Relaxed surfaces of In5Bi3O (I4/mcm)

Miller indices refer to the conventional cell with roughly a = 8.7 Å, c = 12.9 Å. A slab's termination, or an adsorbate's site, needn't be the most stable one. Unless it was free, the lattice is the bulk crystal's, which may come from another functional.

A (001) slab (6 Bi, 10 In and 2 O atoms), relaxed in RPBE with the first 8 atoms held:
18
Lattice="8.3579 0 0 0 8.3579 0 0 0 19.5326" pbc="T T F"
In 5.487 1.308 5.932
In 1.308 2.871 5.932
In 7.049 5.487 5.932
In 2.871 7.049 5.932
Bi 0 0 7.313
O 4.179 0 7.313
O 0 4.179 7.313
Bi 4.179 4.179 7.313
In 2.891 1.288 8.683
In 7.07 2.891 8.683
In 1.288 5.467 8.683
In 5.467 7.07 8.683
In 0 0 10.482
In 4.179 4.179 10.482
Bi 5.293 1.114 11.04
Bi 1.114 3.065 11.04
Bi 7.243 5.293 11.04
Bi 3.065 7.243 11.04

A (001) slab with H added as an adsorbate (6 Bi, 1 H, 10 In and 2 O atoms), relaxed in RPBE with the first 10 atoms held:
19
Lattice="8.3579 0 0 0 8.3579 0 0 0 19.5326" pbc="T T F"
Bi 5.291 1.112 6.021
Bi 1.112 3.067 6.021
Bi 7.246 5.291 6.021
Bi 3.067 7.246 6.021
In 0 0 6.549
In 4.179 4.179 6.549
In 2.869 1.31 8.386
In 7.048 2.869 8.386
In 1.31 5.489 8.386
In 5.489 7.048 8.386
O 4.171 0.008 9.771
Bi 4.252 4.286 9.781
Bi 8.251 8.285 9.781
O 0.183 3.996 9.928
H 7.982 4.555 10.501
In 5.404 1.43 11.097
In 2.749 7.133 11.097
In 1.61 2.569 11.229
In 5.955 6.582 11.739

A (001) slab with H added as an adsorbate (6 Bi, 1 H, 10 In and 2 O atoms), relaxed in RPBE with the first 10 atoms held:
19
Lattice="8.3579 0 0 0 8.3579 0 0 0 19.5326" pbc="T T F"
Bi 5.291 1.112 6.021
Bi 1.112 3.067 6.021
Bi 7.246 5.291 6.021
Bi 3.067 7.246 6.021
In 0 0 6.549
In 4.179 4.179 6.549
In 2.869 1.31 8.386
In 7.048 2.869 8.386
In 1.31 5.489 8.386
In 5.489 7.048 8.386
O 0 4.179 9.707
Bi 0 0 9.776
O 4.179 0 9.769
Bi 4.179 4.179 9.776
H 0 4.179 10.678
In 5.491 1.312 11.121
In 2.867 7.046 11.121
In 2.124 2.055 11.48
In 6.234 6.303 11.48

A (001) slab with OH added as an adsorbate (6 Bi, 1 H, 10 In and 3 O atoms), relaxed in RPBE with the first 10 atoms held:
20
Lattice="8.3579 0 0 0 8.3579 0 0 0 19.5326" pbc="T T F"
Bi 5.291 1.112 6.021
Bi 1.112 3.067 6.021
Bi 7.246 5.291 6.021
Bi 3.067 7.246 6.021
In 0 0 6.549
In 4.179 4.179 6.549
In 2.869 1.31 8.386
In 7.048 2.869 8.386
In 1.31 5.489 8.386
In 5.489 7.048 8.386
O 4.233 0.057 9.741
O 8.355 4.17 9.758
Bi 4.087 4.32 9.856
Bi 0.141 8.26 9.853
In 2.93 7.102 10.994
In 1.286 2.837 11.1
In 7.024 5.46 11.101
In 5.452 1.27 11.256
O 4.063 8.256 12.497
H 4.016 8.123 13.457

A (001) slab with OH added as an adsorbate (6 Bi, 1 H, 10 In and 3 O atoms), relaxed in RPBE with the first 10 atoms held:
20
Lattice="8.3579 0 0 0 8.3579 0 0 0 19.5326" pbc="T T F"
Bi 5.291 1.112 6.021
Bi 1.112 3.067 6.021
Bi 7.246 5.291 6.021
Bi 3.067 7.246 6.021
In 0 0 6.549
In 4.179 4.179 6.549
In 2.869 1.31 8.386
In 7.048 2.869 8.386
In 1.31 5.489 8.386
In 5.489 7.048 8.386
Bi 4.092 4.196 9.748
Bi 0.017 8.271 9.748
O 8.32 4.141 9.751
O 4.22 0.041 9.859
In 5.651 1.472 10.704
In 1.285 2.83 11.108
In 7.009 5.464 11.108
In 2.904 7.083 11.194
O 5.637 1.458 12.768
H 4.997 0.818 13.121

A (001) slab (6 Bi, 10 In and 2 O atoms), relaxed in RPBE with the first 10 atoms held:
18
Lattice="8.3579 0 0 0 8.3579 0 0 0 19.5326" pbc="T T F"
Bi 5.291 1.112 6.021
Bi 1.112 3.067 6.021
Bi 7.246 5.291 6.021
Bi 3.067 7.246 6.021
In 0 0 6.549
In 4.179 4.179 6.549
In 2.869 1.31 8.386
In 7.048 2.869 8.386
In 1.31 5.489 8.386
In 5.489 7.048 8.386
Bi 4.163 4.188 9.71
Bi 0.008 8.341 9.71
O 0.001 4.175 9.761
O 4.175 8.355 9.757
In 5.503 1.325 11.068
In 1.325 2.852 11.081
In 7.033 5.5 11.081
In 2.867 7.039 11.105
